Relaxed surfaces of NiBe2O3 (Cmc21)

Miller indices refer to the conventional cell with roughly a = 8.8 Å, b = 5.0 Å, c = 4.4 Å. A slab's termination, or an adsorbate's site, needn't be the most stable one. Unless it was free, the lattice is the bulk crystal's, which may come from another functional.

A (100) slab (24 Be, 12 Ni and 36 O atoms), relaxed in r2SCAN with the first 24 atoms held:
72
Lattice="6.5948 0 0 0.6405 6.5587 0 0 0 25.8712" pbc="T T F"
Ni 0.715 0.62 11.48
Ni 4.414 0.993 11.481
O 5.988 2.245 11.48
O 2.923 2.458 11.481
Ni 4.333 3.899 11.48
Ni 1.437 4.272 11.481
O 3.011 5.524 11.48
O 6.54 5.738 11.481
Be 2.273 2.294 13.059
Be 6.214 2.877 13.061
Be 5.89 5.574 13.059
Be 3.237 6.156 13.061
O 4.113 0.164 13.229
O 1.56 0.839 13.23
O 1.136 3.444 13.229
O 5.178 4.119 13.23
O 5.922 1.805 14.222
O 3.37 2.479 14.22
O 2.945 5.084 14.222
O 6.987 5.758 14.22
Be 0.464 0.654 14.391
Be 4.405 1.237 14.39
Be 4.081 3.934 14.391
Be 1.428 4.516 14.39
Ni 2.411 2.311 7.047
Ni 6.18 2.755 7.049
Ni 6.029 5.591 7.047
Ni 3.203 6.034 7.049
O 4.143 0.551 7.065
O 1.166 0.855 7.06
O 1.165 3.83 7.065
O 4.783 4.134 7.06
Be 0.479 0.675 8.551
Be 4.388 1.225 8.553
Be 4.097 3.954 8.551
Be 1.41 4.505 8.553
O 5.91 1.809 8.704
O 3.37 2.493 8.705
O 2.933 5.088 8.704
O 6.988 5.773 8.705
O 4.111 0.171 9.745
O 1.557 0.845 9.742
O 1.134 3.451 9.745
O 5.175 4.125 9.742
Be 2.274 2.301 9.899
Be 6.21 2.879 9.898
Be 5.892 5.58 9.899
Be 3.233 6.158 9.898
O 4.173 0.613 15.978
O 1.103 0.824 15.979
Ni 2.534 2.257 15.963
Ni 6.221 2.621 15.964
O 1.195 3.892 15.978
O 4.721 4.103 15.979
Ni 6.151 5.537 15.963
Ni 3.244 5.9 15.964
Be 0.436 0.655 17.638
Be 4.406 1.264 17.64
Be 4.053 3.934 17.638
Be 1.429 4.543 17.64
O 5.912 1.823 17.743
O 3.35 2.489 17.743
O 2.935 5.102 17.743
O 6.968 5.768 17.743
Be 2.078 2.273 18.616
Be 6.251 3.067 18.616
Be 5.695 5.552 18.616
Be 3.274 6.347 18.616
O 4.104 0.161 18.727
O 1.563 0.846 18.727
O 1.127 3.441 18.727
O 5.18 4.126 18.727

A (110) slab (24 Be, 12 Ni and 36 O atoms), relaxed in r2SCAN:
72
Lattice="6.7627 0 0 -0.9631 6.6958 0 0 0 25.4896" pbc="T T F"
O 6.265 1.019 7.056
Ni 3.403 2.783 7.084
O 2.402 4.367 7.056
Ni -0.46 6.131 7.084
O 2.08 1.397 7.276
Be 0.646 1.991 7.313
O 4.98 4.745 7.276
Be 3.546 5.339 7.313
O 0.313 3.23 8.215
O 3.213 6.578 8.215
Be 5.334 1.019 8.359
Be 1.471 4.367 8.359
Be 2.657 0.413 8.462
Be 5.557 3.761 8.462
O 4.564 2.466 8.588
O 0.701 5.814 8.588
O 6.324 0.569 9.721
O 2.461 3.917 9.721
Ni 0.929 2.193 9.831
Ni 3.829 5.541 9.831
O 2.636 1.222 9.906
Be 3.539 2.581 9.873
O 5.536 4.57 9.906
Be -0.324 5.929 9.873
O 4.374 2.652 11.249
O 0.511 6 11.249
Be 2.665 0.408 11.285
Be 5.565 3.756 11.285
Ni 5.546 1.11 11.484
Ni 1.683 4.458 11.484
O 0.269 2.901 11.575
O 3.169 6.249 11.575
O 2.408 1.428 12.525
O 5.308 4.776 12.525
Be 3.558 2.565 12.657
Be -0.305 5.913 12.657
Be 0.919 1.923 12.836
Be 3.819 5.271 12.836
O -0.042 0.622 12.969
O 2.858 3.97 12.969
O 4.619 2.061 13.916
O 0.756 5.408 13.916
Ni 3.053 0.332 14.011
Ni 5.953 3.68 14.011
Be 5.673 0.733 14.207
O 0.889 2.745 14.243
Be 1.81 4.081 14.207
O 3.789 6.092 14.243
O 6.486 0.823 15.585
Be 0.938 1.91 15.618
O 2.623 4.171 15.585
Be 3.838 5.258 15.618
Ni 3.829 2.624 15.664
Ni -0.033 5.971 15.664
O 2.417 1.034 15.771
O 5.317 4.382 15.771
O 0.681 2.909 16.904
O 3.581 6.257 16.904
Be 5.684 0.728 17.029
Be 1.821 4.076 17.029
Be 3.003 0.117 17.134
Be 5.903 3.465 17.134
O 4.943 2.156 17.278
O 1.08 5.504 17.278
O -0.021 0.297 18.214
Be 3.669 2.309 18.179
O 2.878 3.645 18.214
Be -0.194 5.657 18.179
O 2.87 1.039 18.437
Ni 1.159 1.804 18.407
O 5.769 4.387 18.437
Ni 4.059 5.151 18.407

A (010) slab (40 Be, 20 Ni and 60 O atoms), relaxed in r2SCAN:
120
Lattice="8.8583 0 0 -4.4297 8.9798 0 0 0 24.7513" pbc="T T F"
O 2.67 1.746 7.042
O 7.099 1.746 7.042
O -1.758 7.232 7.043
O 2.671 7.232 7.043
Ni -0.123 4.491 7.197
Ni 4.306 4.491 7.197
Be -0.317 1.528 7.416
Be 4.112 1.528 7.416
O -2.03 4.49 7.411
O 2.399 4.489 7.411
Be -0.316 7.452 7.417
Be 4.113 7.452 7.417
O 0.15 0 7.717
Ni 2.177 -0.001 7.689
O 4.579 0 7.717
Ni 6.606 -0.001 7.689
Be 2.073 2.952 7.881
Be 6.502 2.952 7.881
Be -2.356 6.027 7.882
Be 2.073 6.027 7.882
O 0.43 2.806 7.971
O 4.859 2.806 7.971
O 0.431 6.174 7.973
O 4.86 6.174 7.973
O 2.659 2.747 9.447
O 7.089 2.747 9.447
O -1.77 6.231 9.449
O 2.659 6.231 9.449
Be -0.165 2.961 9.534
Be 4.264 2.961 9.534
Be -0.165 6.018 9.536
Be 4.264 6.018 9.536
Ni 0.033 -0.001 9.76
O 2.362 -0.001 9.779
Ni 4.462 -0.001 9.76
O 2.361 8.979 9.779
O 0.161 4.489 10.139
O 4.59 4.489 10.139
Ni -2.192 4.489 10.209
Ni 2.237 4.489 10.209
Be 2.063 1.587 10.357
Be 6.492 1.587 10.357
O 0.443 1.771 10.429
O 4.872 1.771 10.429
O 0.442 7.207 10.43
O 4.872 7.207 10.43
Be -2.366 7.392 10.358
Be 2.063 7.392 10.358
Be -0.158 1.589 11.94
Be 4.271 1.589 11.94
O 2.658 1.755 11.87
O 7.087 1.755 11.87
O -1.771 7.225 11.871
O 2.658 7.225 11.871
Be -0.158 7.391 11.941
Be 4.271 7.391 11.941
Ni 0.037 4.491 12.142
Ni 4.466 4.491 12.142
O -2.055 4.491 12.251
O 2.374 4.491 12.251
O 0.158 0 12.501
O 4.587 0 12.501
Ni 2.245 0 12.615
Ni 6.674 0 12.615
Be 2.058 2.9 12.811
Be 6.487 2.9 12.811
Be -2.371 6.081 12.812
Be 2.058 6.081 12.812
O 0.445 2.734 12.882
O 4.874 2.734 12.882
O 0.445 6.247 12.883
O 4.874 6.247 12.883
O 2.66 2.718 14.322
O 7.089 2.718 14.322
O -1.77 6.262 14.324
O 2.659 6.262 14.324
Be -0.149 2.903 14.393
Be 4.28 2.903 14.393
Be -0.15 6.078 14.394
Be 4.279 6.078 14.394
Ni 0.028 0.001 14.548
Ni 4.457 0.001 14.548
O 2.381 0.001 14.615
O 6.81 0.001 14.615
Ni -2.182 4.49 14.99
O 0.148 4.49 14.971
Ni 2.247 4.49 14.99
O 4.577 4.49 14.971
Be 2.054 1.53 15.217
Be 6.483 1.53 15.217
Be -2.376 7.451 15.218
Be 2.053 7.451 15.218
O 0.449 1.744 15.305
O 4.878 1.744 15.305
O 0.448 7.237 15.306
O 4.878 7.237 15.306
O 2.651 1.686 16.78
O 7.08 1.686 16.78
O -1.78 7.297 16.782
O 2.65 7.297 16.782
Be -0.136 1.54 16.87
Be 4.293 1.54 16.87
Be -0.137 7.442 16.871
Be 4.292 7.442 16.871
O -2.058 4.491 17.032
O 2.372 4.491 17.032
Ni -0.034 4.49 17.065
Ni 4.395 4.49 17.065
O 0.19 0.001 17.339
O 4.619 0.001 17.339
Be 1.904 2.964 17.335
Be 6.333 2.964 17.335
Be -2.526 6.019 17.336
Be 1.903 6.019 17.336
Ni 2.096 0.002 17.554
Ni 6.525 0.002 17.554
O 0.462 2.744 17.711
O 4.891 2.744 17.711
O 0.461 6.237 17.712
O 4.89 6.237 17.712

A (310) slab (40 Be, 20 Ni and 60 O atoms), relaxed in r2SCAN:
120
Lattice="8.5928 0 0 -0.0053 8.8583 0 0 0 25.3666" pbc="T T F"
O 3.201 0.169 7.017
O 3.199 4.598 7.017
Ni 3.008 2.064 7.114
Ni 3.006 6.494 7.114
O 8.389 0.448 7.294
O 8.386 4.877 7.294
O 5.802 0.445 7.52
O 5.8 4.874 7.52
Be 8.498 1.903 7.6
Be 8.496 6.332 7.6
Be 5.843 1.922 7.69
Be 5.841 6.351 7.69
Ni 1.513 4.38 7.882
Ni 1.51 8.809 7.882
O 7.19 2.645 7.991
Be 4.432 4.274 7.996
Be 7.155 4.278 8.039
O 7.188 7.074 7.991
Be 4.43 8.703 7.996
Be 7.152 8.707 8.039
O 1.334 2.418 8.054
O 1.331 6.847 8.054
O 4.532 2.637 8.15
O 4.529 7.066 8.15
O 4.106 0.429 9.531
O 4.103 4.858 9.531
Be 1.508 2.048 9.722
Be 4.213 2.037 9.657
Be 1.505 6.477 9.722
Be 4.21 6.466 9.657
O 7.3 0.173 9.774
O 1.484 0.442 9.841
O 7.298 4.602 9.774
O 1.482 4.871 9.841
Ni 7.19 2.243 9.952
Ni 7.187 6.672 9.952
O 2.869 2.659 10.256
O 2.867 7.088 10.256
Be 2.876 4.272 10.392
Be 2.873 8.701 10.392
Be 0.146 4.293 10.544
Be 0.143 8.722 10.544
O 0.347 2.668 10.637
O 0.344 7.097 10.637
Ni 5.554 0.033 10.746
Ni 5.551 4.463 10.746
O 5.418 2.362 10.782
O 5.415 6.791 10.782
O 0.02 0.457 12.045
O 0.017 4.886 12.045
O 3.25 0.167 12.119
Be 0.167 2.07 12.143
O 3.247 4.596 12.119
Be 0.165 6.499 12.143
Ni 3.162 2.272 12.156
Ni 3.16 6.701 12.156
Be 5.871 2.064 12.423
Be 5.868 6.493 12.423
O 5.952 0.452 12.638
O 5.95 4.881 12.638
O 7.339 2.666 12.735
O 7.336 7.096 12.735
Be 7.419 4.278 12.948
Be 7.416 8.707 12.948
Ni 1.534 0.064 13.214
O 1.451 2.386 13.248
Be 4.527 4.283 13.226
Ni 1.531 4.493 13.214
O 1.448 6.815 13.248
Be 4.525 8.712 13.226
O 4.678 2.671 13.323
O 4.676 7.101 13.323
O 7.873 0.15 14.586
Ni 7.726 2.241 14.631
O 7.871 4.579 14.586
Ni 7.723 6.67 14.631
O 4.35 0.455 14.734
O 4.347 4.884 14.733
Be 4.548 2.079 14.822
Be 4.545 6.508 14.822
Be 1.816 2.061 14.972
Be 1.814 6.49 14.972
O 1.827 0.447 15.114
O 1.824 4.877 15.114
Ni 6.097 0.024 15.417
Ni 6.094 4.453 15.417
O 3.211 2.659 15.52
O 3.209 7.088 15.52
O 5.987 2.396 15.597
Be 3.185 4.265 15.65
O 5.985 6.825 15.596
Be 3.183 8.694 15.65
Be 0.48 4.254 15.71
Be 0.477 8.683 15.71
O 0.589 2.647 15.837
O 0.586 7.076 15.837
O 0.162 0.427 17.219
O 0.16 4.857 17.219
O 3.359 0.196 17.318
Be 6.129 2.065 17.334
O 3.357 4.625 17.318
Be 6.126 6.494 17.334
O 6.095 0.432 17.377
Be 0.262 2.065 17.373
O 6.093 4.861 17.377
Be 0.259 6.495 17.373
Ni 3.175 2.172 17.472
Ni 3.173 6.602 17.472
Be 7.44 4.14 17.677
Be 7.438 8.57 17.677
O 7.485 2.663 17.85
Be 4.784 4.118 17.771
O 7.483 7.092 17.85
Be 4.782 8.547 17.771
O 4.896 2.662 18.076
O 4.893 7.091 18.076
Ni 1.672 4.287 18.269
Ni 1.67 8.716 18.27
O 1.498 2.389 18.353
O 1.496 6.818 18.353
